Relaxed crystal structures

SrPd2 (Fd-3m), relaxed in PBE:
{"group": "Fd-3m", "origin": 2, "cell": {"a": 7.931}, "sites": [["Sr", "8a", 0.125, 0.125, 0.125], ["Pd", "16d", 0.5, 0.5, 0.5]]}

SrPt2 (Fd-3m), relaxed in PBE:
{"group": "Fd-3m", "origin": 2, "cell": {"a": 7.88}, "sites": [["Sr", "8a", 0.125, 0.125, 0.125], ["Pt", "16d", 0.5, 0.5, 0.5]]}

LaAl2 (Fd-3m), relaxed in PBE:
{"group": "Fd-3m", "origin": 2, "cell": {"a": 8.148}, "sites": [["La", "8a", 0.125, 0.125, 0.125], ["Al", "16d", 0.5, 0.5, 0.5]]}

LaAu2 (Fd-3m), relaxed in PBE:
{"group": "Fd-3m", "origin": 2, "cell": {"a": 8.203}, "sites": [["La", "8a", 0.125, 0.125, 0.125], ["Au", "16d", 0.5, 0.5, 0.5]]}

YTa2 (Fd-3m), relaxed in PBE:
{"group": "Fd-3m", "origin": 2, "cell": {"a": 8.122}, "sites": [["Y", "8a", 0.125, 0.125, 0.125], ["Ta", "16d", 0.5, 0.5, 0.5]]}

ScHf2 (Fd-3m), relaxed in PBE:
{"group": "Fd-3m", "origin": 2, "cell": {"a": 8.358}, "sites": [["Sc", "8a", 0.125, 0.125, 0.125], ["Hf", "16d", 0.5, 0.5, 0.5]]}

HfW2 (Fd-3m), relaxed in PBE:
{"group": "Fd-3m", "origin": 2, "cell": {"a": 7.62}, "sites": [["Hf", "8a", 0.125, 0.125, 0.125], ["W", "16d", 0.5, 0.5, 0.5]]}

LaGe2 (Fd-3m), relaxed in PBE:
{"group": "Fd-3m", "origin": 2, "cell": {"a": 8.17}, "sites": [["La", "8a", 0.125, 0.125, 0.125], ["Ge", "16d", 0.5, 0.5, 0.5]]}

LaTa2 (Fd-3m), relaxed in PBE:
{"group": "Fd-3m", "origin": 2, "cell": {"a": 8.229}, "sites": [["La", "8a", 0.125, 0.125, 0.125], ["Ta", "16d", 0.5, 0.5, 0.5]]}
